Relaxed structures: Pnma SrH2(001) on F-43m ZnS(111)B

2 cells of SrH2(001) on 4 of ZnS(111)B, with [110] along [10-1]; the film is strained by +4.1% and −0.9% in the plane and −0.4% along its normal. The learned potential PET-MAD placed the film on the substrate, for up to three pairs of terminations. DFT then relaxed up to 6 Å on each side of the interface, with the rest of the substrate held and the rest of the film rigid, and the same atoms of each slab alone.

The interface (40 H, 32 S, 20 Sr and 32 Zn atoms), relaxed in r2SCAN+rVV10:
124
Lattice="7.595 0 0 3.7975 6.5775 0 0 0 56" pbc="T T F"
Zn 5.695 1.235 7.613
Zn 3.918 4.321 7.612
Zn 7.482 4.325 7.613
S 3.657 2.116 7.711
S 7.733 2.116 7.713
S 5.697 5.645 7.716
S 9.497 5.485 7.756
Zn 3.785 2.186 10.033
Zn 7.609 2.187 10.034
Zn 5.697 5.496 10.036
Zn 9.496 5.483 10.134
S 5.697 3.288 10.846
S 0.006 0.004 10.862
S 3.794 0.004 10.861
S 1.9 3.284 10.861
Zn 0 0 13.18
Zn 3.798 0 13.18
Zn 1.899 3.289 13.18
Zn 5.696 3.289 13.18
S 1.899 1.096 13.955
S 5.696 1.096 13.955
S 3.798 4.385 13.955
S 7.595 4.385 13.955
Zn 1.899 1.096 16.28
Zn 5.696 1.096 16.28
Zn 3.798 4.385 16.28
Zn 7.595 4.385 16.28
S 3.798 2.192 17.055
S 7.595 2.192 17.055
S 5.696 5.481 17.055
S 9.494 5.481 17.055
Zn 3.798 2.192 19.381
Zn 7.595 2.192 19.381
Zn 5.696 5.481 19.381
Zn 9.494 5.481 19.381
S 0 0 20.156
S 3.798 0 20.156
S 1.899 3.289 20.156
S 5.696 3.289 20.156
Zn 0 0 22.481
Zn 3.798 0 22.481
Zn 1.899 3.289 22.481
Zn 5.696 3.289 22.481
S 1.899 1.096 23.257
S 5.696 1.096 23.257
S 3.798 4.385 23.257
S 7.595 4.385 23.257
Zn 1.894 1.092 25.559
Zn 5.693 1.089 25.593
Zn 3.791 4.383 25.593
Zn 7.611 4.393 25.587
S 7.607 2.191 26.32
S 5.703 5.489 26.32
S 3.776 2.178 26.351
S 9.498 5.482 26.414
Zn 7.651 2.14 28.635
Zn 5.682 5.55 28.635
Zn 3.738 2.154 28.674
Zn 9.551 5.51 28.75
S 5.692 3.282 29.209
S 0.048 0.023 29.558
S 9.482 3.278 29.602
S 7.583 6.566 29.602
Zn 5.609 3.231 31.453
Sr 1.853 1.064 31.813
H 7.034 2.491 31.991
Sr 8.225 4.742 32.002
H 5.68 4.835 31.992
H 4.384 2.523 32.261
H 10.221 5.894 32.566
H 3.675 0.077 33.308
H 1.91 3.135 33.307
Sr 5.863 1.198 33.855
Sr 3.975 4.468 33.854
H 0.854 0.487 34.161
H 6.626 3.818 34.396
H 9.435 5.441 35.25
H 3.806 2.192 35.28
Sr 8.726 2.84 35.691
Sr 6.829 6.126 35.692
H 6.611 1.594 36.067
H 4.691 4.92 36.067
H 1.564 0.895 37.068
H 7.26 4.184 37.068
Sr 5.103 2.941 37.377
Sr 10.799 6.23 37.377
H 4.39 0.334 37.822
H 2.491 3.622 37.822
H 7.236 1.977 38.902
H 5.337 5.266 38.902
Sr 2.255 1.295 39.348
Sr 7.951 4.584 39.348
H 4.413 2.543 39.657
H 10.109 5.831 39.657
H 9.444 3.256 40.695
H 7.545 6.544 40.695
Sr 5.904 1.213 41.004
Sr 4.005 4.502 41.004
H 0.925 0.53 41.45
H 6.621 3.818 41.45
H 3.772 2.174 42.529
H 9.468 5.463 42.529
Sr 8.754 2.856 42.976
Sr 6.855 6.145 42.976
H 6.596 1.612 43.285
H 4.697 4.901 43.285
H 1.567 0.899 44.308
H 7.263 4.188 44.308
Sr 5.099 2.941 44.589
Sr 10.795 6.229 44.589
H 4.401 0.345 45.039
H 2.502 3.633 45.039
H 7.207 1.97 46.047
H 5.308 5.259 46.047
Sr 2.217 1.283 46.668
Sr 7.914 4.572 46.668
H 4.336 2.505 46.81
H 10.032 5.793 46.81
H 3.852 0.035 47.994
Sr 5.952 1.244 48.03
H 1.953 3.323 47.994
Sr 4.053 4.533 48.03
H 0.532 0.309 48.412
H 6.228 3.598 48.412

The strained slab of Pnma SrH2(001) alone (40 H and 20 Sr atoms), relaxed in r2SCAN+rVV10:
60
Lattice="7.595 0 0 3.7975 6.5775 0 0 0 30.24" pbc="T T F"
H 7.607 2.19 6.863
H 5.709 5.48 6.859
Sr 2.202 1.262 7.276
H 4.308 2.478 7.265
Sr 7.898 4.551 7.276
H 10.004 5.767 7.264
H 3.813 0 8.475
H 1.916 3.29 8.476
Sr 5.941 1.229 8.631
Sr 4.044 4.52 8.628
H 0.941 0.533 9.249
H 6.637 3.825 9.25
H 3.765 2.165 10.216
H 9.46 5.457 10.216
Sr 8.759 2.858 10.718
Sr 6.86 6.146 10.718
H 6.595 1.609 10.971
H 4.694 4.896 10.97
H 1.563 0.895 12.014
H 7.259 4.184 12.014
Sr 5.102 2.941 12.322
Sr 10.798 6.229 12.322
H 4.389 0.333 12.768
H 2.49 3.622 12.768
H 7.234 1.977 13.848
H 5.336 5.265 13.848
Sr 2.254 1.295 14.294
Sr 7.95 4.583 14.294
H 4.412 2.542 14.603
H 10.108 5.831 14.603
H 9.443 3.255 15.641
H 7.544 6.544 15.641
Sr 5.903 1.212 15.95
Sr 4.004 4.501 15.95
H 0.923 0.529 16.396
H 6.62 3.818 16.396
H 3.77 2.174 17.474
H 9.466 5.462 17.474
Sr 8.753 2.856 17.922
Sr 6.854 6.144 17.922
H 6.595 1.611 18.231
H 4.696 4.9 18.231
H 1.566 0.899 19.254
H 7.262 4.188 19.254
Sr 5.098 2.94 19.535
Sr 10.794 6.229 19.535
H 4.399 0.344 19.985
H 2.5 3.633 19.985
H 7.206 1.97 20.992
H 5.307 5.259 20.992
Sr 2.216 1.282 21.613
Sr 7.912 4.571 21.613
H 4.334 2.504 21.755
H 10.03 5.793 21.755
H 3.85 0.034 22.94
H 1.952 3.323 22.94
Sr 5.951 1.244 22.976
Sr 4.052 4.532 22.976
H 0.53 0.308 23.357
H 6.227 3.597 23.357

The interface (40 H, 32 S, 20 Sr and 32 Zn atoms), relaxed in r2SCAN+rVV10:
124
Lattice="7.595 0 0 3.7975 6.5775 0 0 0 56" pbc="T T F"
S 5.033 0.703 6.707
Zn 3.96 1.877 8.301
Zn 9.3 5.765 8.309
Zn 7.683 2.244 9.008
S 2.047 3.372 9.063
Zn 5.662 5.463 9.275
S 7.522 0.006 9.405
S 5.664 3.227 9.401
S 7.532 6.544 9.675
Zn 1.961 3.324 11.491
Zn 7.583 0.013 11.754
Zn 5.701 3.275 11.753
Zn 7.558 6.557 11.931
S 5.692 1.096 12.541
S 1.864 1.172 12.502
S 7.644 4.317 12.501
S 3.797 4.386 12.481
Zn 1.899 1.096 14.833
Zn 5.696 1.096 14.833
Zn 3.798 4.385 14.833
Zn 7.595 4.385 14.833
S 3.798 2.192 15.608
S 7.595 2.192 15.608
S 5.696 5.481 15.608
S 9.494 5.481 15.608
Zn 3.798 2.192 17.933
Zn 7.595 2.192 17.933
Zn 5.696 5.481 17.933
Zn 9.494 5.481 17.933
S 0 0 18.708
S 3.798 0 18.708
S 1.899 3.289 18.708
S 5.696 3.289 18.708
Zn 0 0 21.034
Zn 3.798 0 21.034
Zn 1.899 3.289 21.034
Zn 5.696 3.289 21.034
S 1.899 1.096 21.809
S 5.696 1.096 21.809
S 3.798 4.385 21.809
S 7.595 4.385 21.809
Zn 1.899 1.096 24.134
Zn 5.696 1.096 24.134
Zn 3.798 4.385 24.134
Zn 7.595 4.385 24.134
S 3.798 2.192 24.91
S 7.595 2.192 24.91
S 5.696 5.481 24.91
S 9.494 5.481 24.91
Zn 3.832 2.117 27.243
Zn 7.607 2.249 27.22
Zn 5.746 5.471 27.232
Zn 9.424 5.512 27.237
S 7.606 0.026 27.913
S 1.952 3.293 27.91
S 5.707 3.289 28.002
S 7.559 6.556 28.188
Zn 10.971 6.398 30.093
Zn 2.096 3.119 30.187
Zn 5.873 3.372 30.323
H 2.478 1.575 30.682
Zn 7.445 6.57 30.694
S 5.695 1.169 31.097
S 7.867 4.151 31.14
S 3.916 4.463 31.091
H 6.953 6.552 32.394
Sr 3.667 2.267 33.084
Sr 9.423 5.648 33.165
H 7.703 0.29 33.44
H 5.663 3.414 33.524
H 5.061 0.941 34.447
H 3.208 4.203 34.396
Sr 5.397 5.473 34.528
Sr 7.183 2.17 34.717
H 2.25 1.569 35.07
H 7.994 4.762 35.078
H 10.714 6.413 36.216
H 5.067 3.058 36.285
Sr 4.354 0.512 36.683
Sr 2.491 3.807 36.658
H 5.991 5.84 36.898
H 7.926 2.57 36.974
H 2.859 1.835 37.996
H 8.555 5.123 37.996
Sr 0.702 0.592 38.304
Sr 6.398 3.881 38.304
H 5.685 1.273 38.75
H 3.787 4.562 38.75
H 8.531 2.917 39.83
H 6.632 6.205 39.83
Sr 3.55 2.235 40.276
Sr 9.246 5.523 40.276
H 7.607 0.193 40.584
H 5.708 3.482 40.584
H 5.043 0.906 41.623
H 3.144 4.195 41.623
Sr 7.199 2.152 41.931
Sr 5.301 5.441 41.931
H 2.22 1.469 42.378
H 7.916 4.758 42.378
H 5.067 3.113 43.456
H 10.763 6.402 43.456
Sr 4.353 0.507 43.904
Sr 2.454 3.796 43.904
H 7.891 2.551 44.212
H 5.992 5.84 44.212
H 2.862 1.839 45.236
H 8.558 5.128 45.236
Sr 0.698 0.591 45.517
Sr 6.394 3.88 45.517
H 5.696 1.284 45.966
H 3.797 4.573 45.966
H 8.502 2.91 46.974
H 6.603 6.198 46.974
Sr 3.512 2.222 47.595
Sr 9.209 5.511 47.595
H 7.529 0.155 47.737
H 5.631 3.444 47.737
H 5.147 0.974 48.922
H 3.248 4.263 48.922
Sr 7.247 2.184 48.958
Sr 5.348 5.472 48.958
H 1.827 1.248 49.339
H 7.523 4.537 49.339
